Relaxed structures from a DFT study of the asymmetric 48.6° grain boundary (2 -5 0)/(-14 -1 8) (Σ87) in CsCl-type NiAl

They can include metastable forms and reference structures, such as a clean host or a free molecule. Learned potentials proposed many of the starting structures, and made any amorphous part.

A form of the boundary (183 Al and 183 Ni atoms), relaxed in r2SCAN:
366
Lattice="8.5913 0 -0.0009 0 15.4218 0.0063 3.9756 -6.1109 33.1483" pbc="T T T"
Al 1.43 0.002 0.005
Al 4.296 0 0
Ni 2.864 4.515 0.271
Ni 5.719 4.514 0.27
Ni 8.591 4.517 0.28
Al 1.433 9.048 0.53
Al 4.301 9.044 0.536
Al 7.159 9.047 0.535
Ni 2.863 13.557 0.794
Ni 5.731 13.557 0.79
Ni 8.592 13.56 0.797
Al 1.432 2.658 1.072
Al 4.288 2.653 1.068
Al 7.151 2.656 1.06
Ni 2.857 7.181 1.311
Ni 5.734 7.174 1.326
Ni 8.59 7.182 1.331
Al 1.435 11.7 1.595
Al 4.296 11.699 1.595
Al 7.165 11.699 1.591
Ni 2.859 0.783 1.865
Ni 5.722 0.78 1.856
Ni 8.582 0.783 1.864
Al 1.425 5.32 2.135
Al 4.283 5.326 2.125
Al 7.166 5.327 2.132
Ni 2.875 9.843 2.399
Ni 8.591 9.837 2.391
Ni 5.734 9.859 2.425
Al 4.291 14.349 2.651
Al 7.162 14.341 2.654
Al 1.419 14.351 2.667
Ni 5.703 3.466 2.93
Ni 8.568 3.458 2.908
Ni 2.88 3.462 2.959
Al 1.43 7.976 3.174
Al 4.318 7.986 3.163
Al 7.159 7.986 3.19
Ni 5.723 12.491 3.447
Ni 2.871 12.501 3.475
Ni 8.594 12.474 3.477
Al 1.433 1.604 3.696
Al 4.302 1.576 3.711
Al 7.107 1.59 3.69
Ni 5.722 6.137 3.949
Ni 2.845 6.14 3.99
Ni 8.609 6.148 4.052
Al 1.462 10.649 4.238
Al 4.298 10.642 4.293
Al 7.152 10.638 4.281
Ni 2.859 -0.266 4.509
Ni 5.73 -0.312 4.512
Ni 8.542 -0.22 4.535
Al 1.453 4.288 4.76
Al 4.288 4.301 4.827
Al 7.102 4.293 4.764
Ni 2.891 8.714 4.97
Ni 8.609 8.782 5.009
Ni 5.751 8.814 5.098
Al 1.4 13.314 5.313
Al 4.274 13.296 5.332
Al 7.195 13.26 5.307
Ni 8.512 2.423 5.424
Ni 2.925 2.388 5.536
Ni 5.682 2.405 5.586
Al 4.276 6.913 5.788
Al 7.184 6.942 5.847
Al 1.406 6.888 6.034
Ni 8.596 11.377 6.092
Ni 5.718 11.433 6.2
Ni 2.928 11.506 6.195
Al 1.359 0.575 6.334
Al 4.356 0.484 6.403
Al 7.11 0.562 6.436
Ni 8.519 4.962 6.579
Ni 5.713 5.15 6.708
Al 1.588 9.559 6.708
Ni 2.947 5.137 6.761
Al 4.306 9.579 6.97
Ni 2.761 -1.227 7.116
Al 7.157 9.493 7.088
Ni 5.797 13.916 7.067
Ni 8.519 -1.23 7.186
Al 1.376 3.202 7.174
Al 7.057 3.159 7.365
Al 4.29 3.276 7.509
Ni 5.646 7.644 7.556
Ni 3.027 7.611 7.77
Al 1.468 12.43 7.894
Ni 2.837 1.436 7.967
Al 7.217 12.118 8.093
Ni 5.674 1.46 8.307
Al 4.335 12.289 8.325
Al 7.487 6.035 8.413
Ni 8.93 10.435 8.418
Ni 4.341 -0.573 8.746
Al 9.454 8.094 8.681
Ni 2.786 10.306 8.709
Ni 1.446 5.732 8.769
Al 6.799 -0.717 9.036
Ni 8.514 3.749 8.982
Al 8.875 1.199 9.055
Al 3.984 5.593 9.129
Ni 5.338 10.012 9.143
Al 2.189 3.296 9.543
Ni 9.13 -1.264 9.657
Al 5.768 7.603 9.843
Ni 4.478 3.132 10.029
Al 7.564 9.671 10.046
Ni 2.56 0.84 10.121
Al 2.87 -1.548 10.242
Ni 6.277 5.185 10.294
Al 9.579 11.749 10.285
Al 6.843 2.758 10.429
Al 4.933 0.754 10.541
Ni 8.179 7.245 10.498
Ni 1.34 9.403 10.654
Ni 3.498 11.598 10.7
Ni 5.304 -1.691 10.881
Al 8.736 4.958 10.897
Al 2.042 7.029 10.857
Al 3.795 9.206 10.947
Ni 7.335 0.391 11.082
Ni 9.201 2.49 11.229
Al 5.806 11.338 11.236
Ni 2.603 4.726 11.362
Al 7.686 -2.021 11.469
Ni 4.366 6.771 11.603
Al 9.634 0.099 11.729
Ni 6.161 8.932 11.814
Al 3.026 2.304 11.938
Al 4.892 4.395 12.077
Ni 8.151 11.011 12.102
Ni 1.469 13.155 12.154
Al 6.737 6.518 12.294
Ni 3.443 -0.138 12.354
Ni 5.437 2.038 12.49
Al 8.6 8.627 12.483
Al 1.989 10.761 12.604
Ni 7.277 4.105 12.669
Al 3.884 12.884 12.731
Al 5.838 -0.393 12.916
Ni 9.16 6.258 12.864
Ni 2.449 8.369 12.92
Al 7.773 1.734 13.098
Ni 4.356 10.486 13.139
Al 9.681 3.868 13.265
Ni 6.275 12.626 13.316
Al 2.941 5.998 13.463
Ni 8.202 -0.671 13.557
Ni 10.147 1.488 13.735
Al 4.8 8.116 13.652
Ni 3.453 3.621 13.946
Al 6.706 10.239 13.87
Al 8.652 12.381 14.045
Ni 5.302 5.736 14.125
Al 1.992 -0.923 14.194
Ni 7.179 7.856 14.33
Al 3.932 1.214 14.362
Al 5.831 3.339 14.544
Ni 9.107 9.996 14.488
Ni 2.453 12.102 14.615
Ni 4.38 -1.193 14.736
Al 7.712 5.461 14.712
Ni 6.314 0.947 14.938
Al 9.61 7.598 14.883
Al 2.921 9.706 15.035
Ni 8.223 3.082 15.114
Al 4.84 11.832 15.212
Ni 10.094 5.209 15.301
Al 6.762 -1.455 15.401
Ni 3.397 7.324 15.511
Al 8.696 0.683 15.587
Ni 5.291 9.44 15.706
Al 2.007 2.808 15.782
Ni 7.214 11.587 15.907
Al 3.883 4.932 15.981
Ni 9.137 -1.701 16.063
Ni 2.479 0.408 16.248
Al 5.771 7.054 16.17
Al 7.686 9.192 16.349
Ni 4.392 2.535 16.405
Al 9.613 11.317 16.509
Al 2.95 -1.992 16.642
Ni 6.282 4.662 16.576
Ni 8.172 6.79 16.746
Al 4.878 0.133 16.802
Ni 10.084 8.917 16.903
Al 6.792 2.271 16.982
Ni 3.426 11.025 17.088
Ni 5.349 -2.262 17.244
Al 8.681 4.392 17.17
Ni 7.273 -0.116 17.445
Al 10.557 6.516 17.369
Ni 9.167 2.001 17.64
Al 3.868 8.642 17.564
Al 5.802 10.779 17.75
Al 7.724 -2.508 17.939
Ni 2.47 4.115 17.85
Ni 4.341 6.243 18.037
Al 9.643 -0.382 18.116
Ni 6.25 8.377 18.213
Al 2.954 1.727 18.269
Al 4.852 3.863 18.44
Ni 8.184 10.518 18.415
Ni 10.111 -2.778 18.536
Al 6.732 5.985 18.607
Ni 3.457 -0.671 18.664
Ni 5.385 1.469 18.822
Al 8.632 8.111 18.789
Ni 7.261 3.588 19.026
Al 10.571 10.248 18.957
Al 3.911 -3.056 19.106
Ni 9.11 5.704 19.205
Al 5.857 -0.914 19.282
Ni 2.416 7.836 19.416
Al 7.763 1.209 19.499
Ni 4.361 9.996 19.594
Al 9.622 3.326 19.689
Ni 6.288 -3.301 19.835
Al 2.882 5.456 19.887
Ni 8.207 -1.162 20.013
Al 4.79 7.591 20.053
Ni 10.115 0.956 20.231
Al 6.726 9.717 20.235
Ni 3.404 3.066 20.287
Al 8.68 -3.559 20.42
Al 10.574 -1.436 20.547
Ni 5.287 5.22 20.482
Al 3.963 0.698 20.668
Ni 7.127 7.287 20.661
Ni 9.12 9.462 20.797
Al 5.827 2.807 20.857
Ni 11.095 -3.831 20.998
Ni 4.412 -1.686 21.049
Al 7.672 4.93 21.074
Al 9.538 7.021 21.214
Ni 6.403 0.392 21.337
Al 2.929 9.226 21.422
Ni 8.198 2.553 21.549
Al 4.877 11.345 21.683
Ni 9.961 4.599 21.789
Al 6.758 -2.013 21.915
Ni 3.363 6.835 21.922
Ni 5.229 8.933 22.069
Al 8.768 0.119 22.204
Al 10.522 2.296 22.294
Al 3.828 4.367 22.255
Ni 7.259 11.016 22.271
Ni 9.066 -2.273 22.451
Ni 11.223 -0.079 22.497
Al 7.631 8.571 22.611
Ni 4.385 2.08 22.653
Al 5.721 6.566 22.722
Al 2.985 -2.425 22.866
Ni 6.286 4.139 22.857
Al 9.693 10.872 22.91
Ni 10.004 8.484 23.03
Al 5 -0.347 23.106
Ni 8.086 6.193 23.122
Al 6.795 1.722 23.308
Ni 3.433 10.588 23.494
Al 10.375 6.029 23.608
Ni 7.226 -0.688 24.009
Al 8.579 3.731 24.022
Al 3.689 8.126 24.096
Al 5.765 10.042 24.115
Ni 4.049 5.576 24.17
Ni 9.777 -0.981 24.442
Ni 11.117 3.593 24.382
Ni 8.223 9.898 24.406
Al 3.109 1.23 24.47
Ni 3.633 -1.11 24.733
Al 5.077 3.289 24.738
Al 8.229 -2.964 24.826
Ni 6.89 7.864 24.844
Al 5.346 -2.793 25.058
Ni 9.727 7.888 25.184
Al 11.095 -3.106 25.257
Ni 9.537 1.714 25.382
Ni 6.918 1.68 25.595
Al 8.274 6.049 25.642
Al 5.506 6.165 25.786
Al 11.188 6.123 25.977
Ni 4.044 10.555 25.965
Ni 9.802 10.552 26.035
Ni 6.766 -4.592 26.085
Al 5.407 -0.169 26.063
Al 8.258 -0.254 26.181
Al 10.975 -0.234 26.443
Ni 6.851 4.175 26.443
Ni 9.617 4.188 26.39
Ni 4.044 4.362 26.573
Al 5.454 8.763 26.715
Al 8.208 8.84 26.749
Al 11.205 8.749 26.817
Ni 9.636 -2.181 26.956
Ni 6.845 -2.108 26.951
Ni 3.968 -2.053 27.06
Al 11.157 2.436 27.117
Al 5.38 2.382 27.304
Al 8.287 2.411 27.363
Ni 6.881 6.919 27.566
Ni 9.638 6.936 27.615
Ni 4.052 6.901 27.727
Al 8.289 -3.972 27.82
Al 11.163 -3.99 27.838
Al 5.368 -3.935 27.844
Ni 3.954 0.543 28.142
Ni 6.813 0.51 28.053
Ni 9.672 0.61 28.181
Al 8.276 5.024 28.325
Al 5.461 5.032 28.387
Al 11.111 5.037 28.391
Ni 4.022 9.544 28.616
Ni 6.834 9.637 28.639
Ni 9.705 9.59 28.642
Al 5.412 -1.313 28.87
Al 8.265 -1.318 28.858
Al 11.102 -1.325 28.913
Ni 3.955 3.176 29.099
Ni 6.841 3.187 29.202
Ni 9.718 3.185 29.161
Al 8.262 7.748 29.441
Al 5.457 7.734 29.462
Al 11.131 7.721 29.455
Ni 6.841 -3.166 29.705
Ni 9.692 -3.176 29.676
Ni 3.97 -3.15 29.675
Al 5.405 1.339 29.961
Al 8.246 1.338 29.988
Al 11.134 1.349 29.977
Ni 3.996 5.866 30.243
Ni 6.86 5.859 30.221
Ni 9.684 5.862 30.192
Al 5.402 -5.016 30.498
Al 8.273 -5.024 30.5
Al 11.144 -5.026 30.484
Ni 6.83 -0.534 30.726
Ni 3.972 -0.513 30.76
Ni 9.688 -0.519 30.752
Al 5.398 3.998 31.02
Al 8.281 3.999 31.026
Al 11.138 4.005 31.016
Ni 3.981 8.542 31.287
Ni 6.842 8.545 31.296
Ni 9.704 8.542 31.286
Al 5.399 -2.375 31.56
Al 8.268 -2.374 31.556
Al 11.129 -2.375 31.557
Ni 3.974 2.142 31.82
Ni 9.707 2.144 31.84
Ni 6.829 2.15 31.825
Al 5.413 6.668 32.091
Al 8.275 6.671 32.083
Al 11.132 6.666 32.079
Ni 3.972 -4.235 32.354
Ni 6.833 -4.233 32.362
Ni 9.701 -4.233 32.358
Al 5.404 0.278 32.616
Al 8.262 0.28 32.615
Al 11.13 0.276 32.621
Ni 3.972 4.808 32.871
Ni 6.845 4.81 32.882
Ni 9.7 4.809 32.88
Al 11.133 -6.099 33.14

A form of the boundary (174 Al and 174 Ni atoms), relaxed in r2SCAN:
348
Lattice="8.5913 0 0.0062 0 15.4218 -0.0101 0.1808 6.9779 31.5966" pbc="T T T"
Ni 0 7.711 0
Ni 5.751 7.694 0.024
Al 1.427 12.208 0.191
Al 4.304 12.198 0.207
Al 7.155 12.211 0.197
Ni 0.004 1.33 0.587
Ni 2.874 1.336 0.582
Ni 5.712 1.347 0.565
Al 4.298 5.881 0.841
Al 1.42 5.877 0.851
Al 7.165 5.869 0.854
Ni 5.735 10.33 1.019
Ni 2.856 10.355 1.014
Ni 8.594 10.356 1.005
Al 1.439 14.882 1.286
Al 4.311 14.879 1.312
Al 7.128 14.886 1.308
Ni 2.847 4.031 1.643
Ni 5.714 4.029 1.643
Ni 0.026 4.016 1.686
Al 1.446 8.511 1.842
Al 7.175 8.496 1.846
Al 4.278 8.506 1.864
Ni 2.864 12.995 2.043
Ni 8.583 13.01 2.017
Ni 5.725 12.959 2.067
Al 1.457 2.145 2.444
Al 4.262 2.16 2.436
Al 7.157 2.17 2.42
Ni 2.841 6.673 2.697
Ni 5.746 6.677 2.749
Ni 8.59 6.688 2.751
Al 4.282 11.134 2.883
Al 1.409 11.152 2.883
Al 7.206 11.15 2.861
Ni 8.577 15.697 3.113
Ni 2.883 15.675 3.173
Ni 5.686 15.77 3.239
Al 4.238 4.814 3.476
Al 7.194 4.827 3.497
Al 1.436 4.836 3.564
Ni 0.028 9.261 3.666
Ni 5.77 9.282 3.65
Ni 2.832 9.325 3.759
Al 1.393 13.798 3.856
Al 4.323 13.805 3.891
Al 7.098 13.797 3.879
Ni 5.656 2.988 4.23
Ni 0.089 2.964 4.294
Ni 2.876 2.971 4.406
Al 4.322 7.474 4.547
Al 1.426 7.466 4.594
Al 7.164 7.401 4.745
Ni 5.771 11.874 4.679
Ni 2.801 11.975 4.7
Ni 0.065 11.998 4.853
Al 7.134 1.189 4.997
Al 1.464 16.439 5.041
Ni 5.625 5.487 5.243
Al 4.275 16.515 5.224
Ni 2.89 5.608 5.396
Al 7.245 10.06 5.413
Ni 0.12 5.674 5.508
Ni 8.472 14.667 5.52
Al 4.249 10.088 5.585
Ni 2.824 14.496 5.615
Al 1.399 10.112 5.675
Ni 5.718 14.711 5.803
Al 7.208 3.841 5.969
Al 1.537 3.801 6.323
Ni 2.876 8.276 6.282
Al 4.374 3.611 6.381
Al 4.409 12.767 6.388
Al 7.24 12.866 6.618
Ni 0.211 8.082 6.707
Ni 0.127 1.925 6.787
Ni 2.708 1.744 7.045
Al 4.382 6.381 7.081
Ni 5.832 10.846 7.103
Al 1.617 12.54 7.188
Al 6.403 8.395 7.295
Ni 8.293 10.71 7.415
Ni 1.161 14.95 7.401
Al 7.28 15.682 7.443
Ni 6.815 5.941 7.46
Al 3.595 14.912 7.802
Ni 5.195 16.918 7.753
Al 0.556 5.701 8.018
Ni 2.035 10.15 8.04
Al 7.203 3.03 8.323
Ni 5.81 14.144 8.375
Al 2.405 7.719 8.465
Ni 3.944 12.183 8.509
Al 4.322 9.762 8.57
Ni 1.107 3.3 8.72
Ni 2.923 5.297 8.795
Al 6.398 11.956 9.027
Al 3.533 2.9 9.101
Ni 4.959 7.425 9.11
Al 8.328 14.006 9.089
Al 1.467 16.362 9.142
Ni 6.711 9.613 9.323
Al 5.375 5.015 9.356
Ni 0.197 11.697 9.55
Al 7.315 7.163 9.584
Ni 2.1 13.853 9.585
Al 0.516 9.296 9.693
Ni 3.948 16.013 9.887
Ni 7.754 4.776 9.962
Ni 5.776 2.667 10.11
Al 2.476 11.407 10.116
Al 6.361 15.751 10.23
Ni 1.068 6.877 10.281
Al 4.44 13.621 10.312
Ni 2.921 9.012 10.476
Al 8.249 2.416 10.641
Al 1.539 4.523 10.707
Ni 4.873 11.158 10.767
Al 3.458 6.616 10.866
Ni 6.838 13.389 10.906
Al 5.327 8.771 11.114
Ni 0.14 15.446 11.082
Ni 2.037 17.566 11.163
Ni 3.928 4.227 11.272
Al 7.284 10.925 11.345
Ni 5.847 6.373 11.483
Al 0.629 13.047 11.511
Ni 7.745 8.511 11.622
Al 2.518 15.178 11.651
Ni 1.047 10.61 11.921
Al 4.387 17.301 11.875
Al 6.33 4.024 11.974
Al 8.21 6.107 12.107
Ni 2.997 12.784 12.102
Al 1.501 8.233 12.312
Ni 4.936 14.942 12.284
Ni 6.783 17.033 12.431
Al 3.419 10.368 12.547
Ni 0.125 3.747 12.63
Ni 2.022 5.847 12.727
Al 5.378 12.538 12.741
Ni 3.874 7.978 12.928
Al 7.293 14.664 12.918
Ni 5.797 10.13 13.149
Al 0.601 16.789 13.077
Al 2.499 3.473 13.212
Al 4.397 5.591 13.351
Ni 7.755 12.269 13.355
Al 6.291 7.728 13.534
Ni 1.092 14.396 13.515
Ni 2.966 16.512 13.692
Al 8.19 9.844 13.752
Ni 4.881 3.225 13.861
Ni 6.775 5.348 13.989
Al 1.54 11.986 13.955
Al 3.475 14.131 14.141
Ni 8.657 7.456 14.163
Al 5.361 16.257 14.329
Ni 1.972 9.577 14.365
Al 7.263 18.373 14.473
Al 0.576 5.076 14.633
Ni 3.919 11.734 14.567
Al 2.459 7.184 14.793
Ni 5.858 13.869 14.775
Ni 7.746 16.001 14.917
Al 4.369 9.318 14.987
Ni 1.065 18.101 15.11
Ni 2.962 4.807 15.223
Al 6.308 11.462 15.192
Ni 4.853 6.927 15.401
Al 8.248 13.602 15.385
Ni 6.746 9.058 15.599
Al 1.55 15.714 15.566
Al 3.448 17.836 15.723
Ni 0.102 11.189 15.801
Al 5.347 4.543 15.878
Al 7.245 6.665 16.035
Ni 2.049 13.321 16.002
Al 0.547 8.777 16.216
Ni 3.942 15.452 16.2
Al 2.487 10.917 16.409
Ni 5.833 17.571 16.378
Ni 7.73 4.278 16.491
Al 4.426 13.061 16.614
Ni 1.049 6.378 16.684
Ni 2.937 8.51 16.826
Al 6.336 15.195 16.808
Ni 4.876 10.645 17.034
Al 8.219 17.303 16.968
Al 1.532 4.006 17.128
Ni 6.823 12.802 17.236
Al 3.434 6.122 17.272
Ni 0.138 14.923 17.438
Al 5.32 8.248 17.46
Al 7.255 10.393 17.646
Ni 2.02 17.031 17.612
Ni 3.914 19.154 17.74
Al 0.605 12.535 17.849
Ni 5.829 5.867 17.909
Ni 7.703 7.983 18.086
Al 2.504 14.651 18.067
Ni 1.04 10.11 18.246
Al 4.398 16.788 18.25
Al 6.296 18.906 18.389
Al 8.194 5.59 18.524
Ni 2.998 12.249 18.452
Al 1.502 7.715 18.683
Ni 4.921 14.401 18.673
Al 3.417 9.841 18.86
Ni 6.773 16.532 18.874
Ni 8.67 18.632 18.971
Al 5.376 12.011 19.054
Ni 2.012 5.346 19.17
Ni 3.859 7.437 19.318
Al 7.294 14.146 19.289
Ni 5.798 9.595 19.499
Al 0.585 16.271 19.494
Al 2.465 18.355 19.627
Al 4.408 5.077 19.726
Ni 7.748 11.769 19.68
Al 6.277 7.201 19.95
Ni 1.05 13.868 19.979
Al 8.166 9.332 20.09
Ni 2.948 16.006 20.118
Al 1.511 11.454 20.256
Ni 4.867 18.151 20.33
Ni 6.758 4.813 20.438
Ni 8.655 6.933 20.519
Al 3.468 13.607 20.487
Ni 1.957 8.989 20.695
Al 5.337 15.763 20.735
Ni 3.922 11.221 20.834
Al 7.256 17.856 20.894
Al 0.546 19.963 20.96
Ni 5.874 13.367 21.125
Al 4.355 8.758 21.289
Ni 7.727 15.502 21.32
Al 2.434 6.628 21.371
Al 6.319 10.972 21.485
Ni 3.019 19.712 21.491
Ni 1.041 17.603 21.639
Ni 4.847 6.366 21.714
Al 8.279 13.083 21.909
Ni 6.695 8.526 22.016
Al 1.48 15.216 22.017
Ni 8.598 10.682 22.051
Al 3.42 17.364 22.245
Ni 2.084 12.766 22.279
Al 7.328 6.017 22.459
Al 0.467 8.373 22.512
Ni 3.836 14.953 22.491
Al 5.262 19.479 22.5
Al 2.397 10.423 22.574
Ni 5.872 17.082 22.806
Ni 7.688 19.079 22.881
Al 4.473 12.617 23.031
Ni 4.851 10.196 23.092
Al 6.39 14.66 23.136
Ni 2.985 8.235 23.226
Al 1.592 19.348 23.278
Ni 6.76 12.229 23.561
Al 8.239 16.678 23.583
Ni 3.6 5.461 23.848
Al 5.2 7.467 23.799
Ni 1.98 16.438 24.141
Al 1.515 6.697 24.158
Ni 7.634 7.429 24.2
Ni 0.502 11.669 24.186
Al 2.392 13.984 24.306
Al 7.178 9.839 24.413
Ni 2.963 11.533 24.498
Al 4.413 15.998 24.52
Ni 6.087 20.635 24.556
Ni 8.668 20.454 24.814
Ni 8.584 14.297 24.894
Al 1.555 9.513 24.983
Al 4.386 9.612 25.213
Al 4.421 18.767 25.22
Ni 5.919 14.103 25.319
Al 7.258 18.578 25.278
Al 1.587 18.538 25.632
Ni 3.077 7.668 25.798
Al 7.396 12.266 25.926
Ni 5.971 7.882 25.986
Al 4.546 12.291 26.016
Ni 0.323 7.712 26.081
Ni 8.675 16.704 26.093
Al 1.55 12.319 26.188
Ni 5.905 16.771 26.205
Al 4.52 5.864 26.377
Ni 3.17 16.892 26.358
Al 7.331 5.94 26.56
Al 1.661 21.19 26.604
Ni 8.73 10.381 26.748
Ni 5.994 10.404 26.901
Ni 3.024 10.505 26.922
Al 1.631 14.978 26.856
Al 7.369 14.913 27.007
Al 4.473 14.905 27.054
Ni 5.919 19.408 27.195
Ni 8.706 19.415 27.307
Ni 3.139 19.391 27.371
Al 1.697 8.582 27.722
Al 4.472 8.574 27.71
Al 7.402 8.581 27.745
Ni 5.963 13.053 27.842
Ni 0.176 13.118 27.929
Ni 3.025 13.097 27.951
Al 7.359 17.543 28.037
Al 1.601 17.552 28.104
Al 4.557 17.565 28.125
Ni 3.109 6.609 28.362
Ni 5.911 6.704 28.429
Ni 0.218 6.682 28.488
Al 1.589 11.228 28.74
Al 4.513 11.245 28.718
Al 7.386 11.227 28.718
Ni 0.205 15.691 28.85
Ni 3.049 15.702 28.852
Ni 5.954 15.706 28.904
Al 1.638 20.209 29.181
Al 4.533 20.218 29.165
Al 7.338 20.234 29.157
Ni 3.07 9.42 29.534
Ni 0.212 9.369 29.584
Ni 5.931 9.384 29.558
Al 4.517 13.873 29.737
Al 1.62 13.883 29.755
Al 7.349 13.868 29.759
Ni 0.177 18.363 29.909
Ni 5.948 18.348 29.958
Ni 3.081 18.35 29.958
Al 1.667 7.493 30.293
Al 4.484 7.5 30.29
Al 7.356 7.496 30.315
Ni 0.201 12.023 30.596
Ni 3.06 12.048 30.582
Ni 5.939 12.024 30.587
Al 1.63 16.51 30.747
Al 7.375 16.501 30.75
Al 4.497 16.498 30.76
Ni 0.199 21.049 31.008
Ni 3.083 21.032 31.037
Ni 5.921 21.043 31.019
Al 1.64 10.168 31.404
Al 4.491 10.18 31.394
Al 7.368 10.171 31.41
Ni 3.044 14.685 31.577
